Relaxed structures from a DFT study of CH3N(CH3)CH2C(CH3)O adsorbed on Ni/Si-terminated NiSi(010) (axes b < a < c)

They can include metastable forms and reference structures, such as a clean host or a free molecule. Learned potentials proposed many of the starting structures, and made any amorphous part.

A slab (C5H11NNi40OSi40), relaxed in rev-vdW-DF2 with the first 32 atoms held:
98
Lattice="11.2008 0 0 -5.6004 10.3126 0 0 0 25" pbc="T T F"
Ni 1.742 0.04 6
Ni 7.342 0.04 6
Si -0.473 0.931 6
Si 5.128 0.931 6
Ni 1.058 2.618 6
Ni 6.659 2.618 6
Si 3.273 3.509 6
Si 8.873 3.509 6
Ni 1.742 5.196 6
Ni 7.343 5.196 6
Si -0.473 6.087 6
Si 5.128 6.087 6
Ni 1.058 7.774 6
Ni 6.659 7.774 6
Si -2.328 8.666 6
Si 3.273 8.666 6
Si 2.328 1.647 7.682
Si 7.928 1.647 7.682
Ni -1.058 2.538 7.682
Ni 4.542 2.538 7.682
Si 0.473 4.225 7.682
Si 6.073 4.225 7.682
Ni -1.742 5.117 7.682
Ni 3.858 5.117 7.682
Si -3.273 6.803 7.682
Si 2.328 6.803 7.682
Ni -1.058 7.695 7.682
Ni 4.542 7.695 7.682
Si 0.473 9.382 7.682
Si 6.073 9.382 7.682
Ni -1.742 10.273 7.682
Ni 3.858 10.273 7.682
Si 5.164 0.92 9.321
Ni 1.03 2.629 9.336
Si 3.204 3.505 9.293
Si 5.186 6.116 9.287
Ni 1.034 7.777 9.34
Si -2.342 8.672 9.348
Si 3.264 8.7 9.345
Ni 1.726 0.064 9.404
Ni 7.354 0.057 9.367
Si -0.479 0.932 9.361
Ni 6.685 2.632 9.37
Si 8.89 3.518 9.359
Ni 1.707 5.198 9.381
Ni 7.382 5.204 9.356
Si -0.489 6.052 9.388
Ni 6.676 7.801 9.365
Ni 4.528 2.547 10.868
Ni 3.872 5.149 10.859
Ni -1.089 2.527 11.044
Si 6.022 4.266 10.962
Si 2.351 6.829 10.974
Ni -1.076 7.676 11.024
Ni 4.532 7.697 10.966
Si 0.421 9.374 11.011
Ni -1.755 10.298 10.982
Ni 9.496 -0.001 11.093
Si 2.337 1.736 11.07
Si 7.936 1.652 11.078
Si -3.243 6.748 11.056
Si 6.039 9.385 11.066
Si 0.547 4.067 11.158
Ni -1.693 5.058 11.155
Ni 1.746 0.102 12.517
Ni 7.293 0.053 12.537
Ni 6.528 2.688 12.487
Ni 1.88 5.245 12.511
Ni 1.084 7.82 12.54
Ni 6.621 7.757 12.534
Si 5.16 0.906 12.615
Si 3.495 3.603 12.627
Ni 7.263 5.195 12.562
Si -0.277 6.072 12.591
Si 3.195 8.633 12.594
Si -2.462 8.65 12.608
Si -0.339 1.074 12.726
Si 5.108 6.016 12.663
Si 8.722 3.449 12.75
Ni 1.374 2.692 12.879
O 9.422 2.951 14.197
H 8.076 0.669 14.447
C 10.018 1.656 14.442
N 1.058 2.738 14.986
C 8.975 0.758 15.089
H -0.211 4.435 15.081
H 2.623 1.322 15.234
H 1.542 4.794 15.152
H 3.76 10.056 15.272
C -0.023 1.808 15.418
H 3.112 3.029 15.429
H 0.42 0.807 15.544
C 0.753 4.104 15.481
C 2.319 2.299 15.636
H 8.64 1.199 16.044
H -0.396 2.139 16.409
H 0.707 4.1 16.587
H 2.175 2.223 16.731

A slab (C5H11NNi40OSi40), relaxed in rev-vdW-DF2 with the first 32 atoms held:
98
Lattice="11.2008 0 0 -5.6004 10.3126 0 0 0 25" pbc="T T F"
Ni 1.742 0.04 6
Ni 7.342 0.04 6
Si -0.473 0.931 6
Si 5.128 0.931 6
Ni 1.058 2.618 6
Ni 6.659 2.618 6
Si 3.273 3.509 6
Si 8.873 3.509 6
Ni 1.742 5.196 6
Ni 7.343 5.196 6
Si -0.473 6.087 6
Si 5.128 6.087 6
Ni 1.058 7.774 6
Ni 6.659 7.774 6
Si -2.328 8.666 6
Si 3.273 8.666 6
Si 2.328 1.647 7.682
Si 7.928 1.647 7.682
Ni -1.058 2.538 7.682
Ni 4.542 2.538 7.682
Si 0.473 4.225 7.682
Si 6.073 4.225 7.682
Ni -1.742 5.117 7.682
Ni 3.858 5.117 7.682
Si -3.273 6.803 7.682
Si 2.328 6.803 7.682
Ni -1.058 7.695 7.682
Ni 4.542 7.695 7.682
Si 0.473 9.382 7.682
Si 6.073 9.382 7.682
Ni -1.742 10.273 7.682
Ni 3.858 10.273 7.682
Ni 1.726 0.062 9.343
Si 5.137 0.979 9.338
Si 8.848 3.485 9.342
Si -0.42 6.088 9.305
Ni 6.627 7.787 9.345
Si -2.385 8.687 9.286
Ni 7.373 0.05 9.353
Si -0.491 0.911 9.382
Ni 1.06 2.616 9.379
Ni 6.66 2.631 9.383
Si 3.3 3.516 9.391
Ni 1.771 5.198 9.371
Ni 7.316 5.19 9.386
Si 5.112 6.087 9.372
Ni 1.088 7.801 9.355
Si 3.306 8.684 9.374
Ni -1.755 5.112 10.916
Ni -1.074 7.718 10.853
Ni -1.731 10.286 10.938
Si 2.349 1.638 11.031
Ni -1.071 2.5 11.029
Si 0.382 4.23 10.973
Si -3.21 6.842 10.956
Si 2.36 6.825 11.026
Si 0.431 9.426 10.964
Si 7.969 1.58 11.051
Si 6.04 4.217 11.089
Ni 3.886 5.145 11.114
Ni 4.538 7.702 11.081
Si 6.091 9.37 11.057
Ni 4.5 2.548 11.151
Ni 3.915 10.225 11.166
Ni 0.926 7.814 12.44
Ni 6.678 2.587 12.531
Ni 1.063 2.7 12.503
Ni 1.586 5.287 12.473
Ni 7.406 5.274 12.487
Ni 6.838 7.846 12.535
Ni 1.83 0.053 12.567
Si 8.785 3.49 12.627
Si -0.568 6.115 12.629
Ni 1.721 10.302 12.57
Si 5.19 0.826 12.674
Si -0.3 0.923 12.698
Si 3.141 3.639 12.704
Si 5.278 6.183 12.689
Si -2.206 8.647 12.673
Si 3.125 8.5 12.794
O 3.649 7.793 14.237
H 2.392 5.746 14.438
C 4.394 6.561 14.419
H 5.744 4.09 14.563
N 3.618 4.053 14.707
C 3.366 5.529 14.928
H 5.04 2.542 15.095
H 6.104 7.706 15.099
H 1.592 3.633 15.204
C 4.959 3.633 15.182
H 2.699 2.234 15.303
C 2.597 3.309 15.505
C 5.463 6.886 15.465
H 6.116 6.029 15.679
H 3.214 5.668 16.017
H 5.088 3.929 16.237
H 4.98 7.22 16.399
H 2.756 3.51 16.576

A slab (C5H11NNi40OSi40), relaxed in rev-vdW-DF2 with the first 32 atoms held:
98
Lattice="11.2008 0 0 -5.6004 10.3126 0 0 0 25" pbc="T T F"
Ni 1.742 0.04 6
Ni 7.342 0.04 6
Si -0.473 0.931 6
Si 5.128 0.931 6
Ni 1.058 2.618 6
Ni 6.659 2.618 6
Si 3.273 3.509 6
Si 8.873 3.509 6
Ni 1.742 5.196 6
Ni 7.343 5.196 6
Si -0.473 6.087 6
Si 5.128 6.087 6
Ni 1.058 7.774 6
Ni 6.659 7.774 6
Si -2.328 8.666 6
Si 3.273 8.666 6
Si 2.328 1.647 7.682
Si 7.928 1.647 7.682
Ni -1.058 2.538 7.682
Ni 4.542 2.538 7.682
Si 0.473 4.225 7.682
Si 6.073 4.225 7.682
Ni -1.742 5.117 7.682
Ni 3.858 5.117 7.682
Si -3.273 6.803 7.682
Si 2.328 6.803 7.682
Ni -1.058 7.695 7.682
Ni 4.542 7.695 7.682
Si 0.473 9.382 7.682
Si 6.073 9.382 7.682
Ni -1.742 10.273 7.682
Ni 3.858 10.273 7.682
Si 5.167 0.958 9.304
Ni 1.035 2.62 9.339
Si 3.264 3.524 9.346
Si 8.853 3.515 9.346
Si -0.44 6.079 9.326
Si 5.135 6.09 9.349
Ni 6.636 7.788 9.341
Si -2.387 8.672 9.302
Ni 1.718 0.05 9.371
Ni 7.376 0.048 9.351
Si -0.487 0.898 9.383
Ni 6.667 2.639 9.359
Ni 1.75 5.207 9.369
Ni 7.326 5.219 9.41
Ni 1.085 7.788 9.372
Si 3.29 8.675 9.359
Ni -1.071 7.71 10.882
Ni -1.727 10.306 10.908
Si 2.341 1.674 10.992
Ni -1.083 2.517 11.016
Ni 4.523 2.533 11.005
Si 0.414 4.212 11.008
Ni -1.757 5.141 10.987
Ni 3.894 5.135 11.041
Ni 4.538 7.686 11.043
Si 0.434 9.424 10.972
Si 7.95 1.591 11.05
Si 6.04 4.203 11.065
Si 2.365 6.818 11.064
Si -3.268 6.891 11.077
Si 6.126 9.28 11.119
Ni 3.907 10.219 11.139
Ni 1.841 0.096 12.517
Ni 1.062 2.666 12.55
Ni 1.69 5.221 12.513
Ni 7.344 5.247 12.51
Ni 0.963 7.838 12.468
Ni 7.302 0.021 12.57
Si -0.32 0.923 12.628
Ni 6.642 2.596 12.555
Si 3.168 3.501 12.613
Si 8.756 3.488 12.62
Si -0.439 6.083 12.606
Si -2.173 8.721 12.628
Si 5.155 0.852 12.678
Si 5.262 6.204 12.68
Ni 6.876 7.875 12.843
Si 3.173 8.566 12.773
O 4.354 6.366 14.102
C 3.878 7.684 14.44
H 1.873 6.97 14.905
N 6.394 8.155 14.909
H 4.84 9.567 14.946
H -4.188 10.197 14.952
C 4.971 8.497 15.181
H 6.17 6.077 15.367
H -3.358 6.711 15.448
C 2.7 7.506 15.395
H -2.93 9.013 15.411
C -3.997 9.258 15.492
C 6.788 6.928 15.662
H 2.322 8.485 15.732
H 3.025 6.926 16.275
H 4.817 8.387 16.275
H -4.261 9.392 16.559
H 6.664 7.106 16.747
